Relaxed structures: Pnma ThSe2(101) on Pn-3m Cu2O(110)

1 cell of ThSe2(101) on 2 of Cu2O(110), with [010] along [001]; the film is strained by +1.2% and −4.3% in the plane and +1.6% along its normal. The learned potential PET-MAD placed the film on the substrate, for up to three pairs of terminations. DFT then relaxed up to 6 Å on each side of the interface, with the rest of the substrate held and the rest of the film rigid, and the same atoms of each slab alone.

The interface (64 Cu, 32 O, 32 Se and 16 Th atoms), relaxed in r2SCAN+rVV10:
144
Lattice="4.2398 0 0 0 11.9919 0 0 0 61.44" pbc="T T F"
Cu 1.817 3.002 6.599
Cu 1.817 8.998 6.599
O 2.245 0.005 7.281
O 0.049 3.002 7.252
O 2.245 6.001 7.281
O 0.049 8.998 7.252
Cu 3.363 1.411 7.41
Cu 3.365 4.595 7.414
Cu 3.363 7.407 7.41
Cu 3.365 10.591 7.414
Cu 1.143 0.005 8.728
Cu 1.143 6.001 8.728
Cu 0.923 2.997 8.915
Cu 0.923 8.993 8.915
O 0.05 0.005 10.228
O 0.05 6.001 10.228
Cu 3.24 1.518 10.271
O 2.153 3.004 10.294
Cu 3.244 4.486 10.265
Cu 3.24 7.514 10.271
O 2.153 9 10.294
Cu 3.244 10.482 10.265
Cu 1.06 0 11.75
Cu 1.06 2.998 11.75
Cu 1.06 5.996 11.75
Cu 1.06 8.994 11.75
O 2.12 0 13.249
Cu 3.18 1.499 13.249
O 0 2.998 13.249
Cu 3.18 4.497 13.249
O 2.12 5.996 13.249
Cu 3.18 7.495 13.249
O 0 8.994 13.249
Cu 3.18 10.493 13.249
Cu 1.06 0 14.748
Cu 1.06 2.998 14.748
Cu 1.06 5.996 14.748
Cu 1.06 8.994 14.748
O 0 0 16.247
Cu 3.18 1.499 16.247
O 2.12 2.998 16.247
Cu 3.18 4.497 16.247
O 0 5.996 16.247
Cu 3.18 7.495 16.247
O 2.12 8.994 16.247
Cu 3.18 10.493 16.247
Cu 1.06 0 17.746
Cu 1.06 2.998 17.746
Cu 1.06 5.996 17.746
Cu 1.06 8.994 17.746
O 2.12 0 19.245
Cu 3.18 1.499 19.245
O 0 2.998 19.245
Cu 3.18 4.497 19.245
O 2.12 5.996 19.245
Cu 3.18 7.495 19.245
O 0 8.994 19.245
Cu 3.18 10.493 19.245
Cu 1.06 0 20.744
Cu 1.06 2.998 20.744
Cu 1.06 5.996 20.744
Cu 1.06 8.994 20.744
O 0 0 22.243
Cu 3.18 1.499 22.243
O 2.12 2.998 22.243
Cu 3.18 4.497 22.243
O 0 5.996 22.243
Cu 3.18 7.495 22.243
O 2.12 8.994 22.243
Cu 3.18 10.493 22.243
Cu 1.06 0 23.742
Cu 1.06 2.998 23.742
Cu 1.06 5.996 23.742
Cu 1.06 8.994 23.742
Cu 3.218 4.548 25.027
O 2.375 6.184 25.013
Cu 3.086 1.4 25.088
O 4.095 2.936 25.107
O 2.11 11.836 25.23
Cu 3.481 7.635 25.275
Cu 3.307 10.439 25.404
O 0.344 9.101 25.467
Cu 1.255 5.927 26.437
Cu 0.828 0.22 26.51
Cu 0.775 3.075 26.696
Cu 1.456 8.819 26.961
O 3.812 0.49 27.818
Cu 3.005 4.375 27.846
O 0.16 5.564 27.833
Cu 3.39 7.047 27.987
Cu 2.667 1.839 28.066
Cu 2.427 11.192 28.178
O 1.596 3.264 28.35
O 2.379 8.416 28.556
Cu 1.132 4.76 29.45
Cu 0.491 1.022 29.565
Se 0.675 10.57 29.57
Th 2.759 8.805 30.614
Se 0.622 6.287 31.006
Se 0.587 2.449 31.462
Th 2.691 4.554 32.314
Se 0.672 9.872 32.623
Se 2.794 7.36 33.413
Th 0.646 0.424 33.855
Se 2.761 2.323 34.195
Se 0.659 5.011 34.781
Th 0.67 8.254 35.194
Se 2.78 10.788 35.233
Th 2.779 3.873 36.718
Se 0.661 1.402 36.758
Se 2.78 7.096 37.115
Se 0.661 9.822 37.699
Th 2.779 11.738 38.259
Se 0.659 4.779 38.498
Se 2.781 2.426 39.365
Th 0.66 7.461 39.606
Se 2.779 9.377 40.165
Se 0.66 0.118 40.75
Th 0.66 3.333 41.146
Se 2.78 5.812 41.106
Th 2.779 10.92 42.646
Se 0.661 8.449 42.687
Se 2.78 2.151 43.043
Se 0.661 4.877 43.627
Th 2.779 6.793 44.187
Se 0.659 11.826 44.426
Se 2.781 9.473 45.294
Th 0.66 2.516 45.534
Se 2.779 4.432 46.093
Se 0.66 7.165 46.678
Se 2.78 0.867 47.035
Th 0.66 10.379 47.075
Se 0.662 3.542 48.641
Th 2.78 5.961 48.619
Se 2.78 9.268 48.971
Se 0.665 0.031 49.518
Th 2.782 1.858 49.999
Se 0.661 6.944 50.345
Th 0.662 9.82 51.405
Se 2.785 4.314 51.486
Se 2.785 11.793 52.23
Se 2.775 8.265 52.924
Th 0.669 5.867 53.167
Se 2.793 5.234 54.898

The strained slab of Pnma ThSe2(101) alone (32 Se and 16 Th atoms), relaxed in r2SCAN+rVV10:
48
Lattice="4.2398 0 0 0 11.9919 0 0 0 40.32" pbc="T T F"
Se 0.721 9.087 7.19
Th 2.841 8.469 8.912
Se 0.715 6.068 9.171
Se 0.716 2.54 9.876
Th 2.835 4.518 10.642
Se 0.718 10.017 10.585
Se 2.836 7.394 11.705
Th 0.716 0.484 12.054
Se 2.836 2.324 12.543
Se 0.715 5.07 13.093
Th 0.716 8.361 13.416
Se 2.836 10.792 13.427
Se 0.716 1.469 15.025
Th 2.834 3.94 14.985
Se 2.836 7.163 15.382
Se 0.716 9.889 15.966
Th 2.834 11.805 16.526
Se 0.715 4.846 16.765
Se 2.836 2.493 17.632
Th 0.716 7.528 17.873
Se 2.835 9.444 18.432
Se 0.716 0.186 19.017
Th 0.715 3.4 19.413
Se 2.835 5.879 19.373
Th 2.834 10.987 20.913
Se 0.716 8.516 20.953
Se 2.836 2.218 21.31
Se 0.716 4.944 21.894
Th 2.834 6.86 22.454
Se 0.715 11.893 22.693
Se 2.836 9.54 23.561
Th 0.716 2.583 23.801
Se 2.835 4.499 24.36
Se 0.716 7.232 24.945
Se 2.835 0.934 25.301
Th 0.715 10.447 25.341
Se 0.718 3.609 26.908
Th 2.835 6.028 26.886
Se 2.835 9.335 27.238
Se 0.72 0.098 27.785
Th 2.837 1.925 28.266
Se 0.717 7.011 28.612
Th 0.717 9.888 29.672
Se 2.841 4.381 29.753
Se 2.84 11.86 30.497
Se 2.83 8.332 31.191
Th 0.725 5.934 31.434
Se 2.848 5.301 33.165
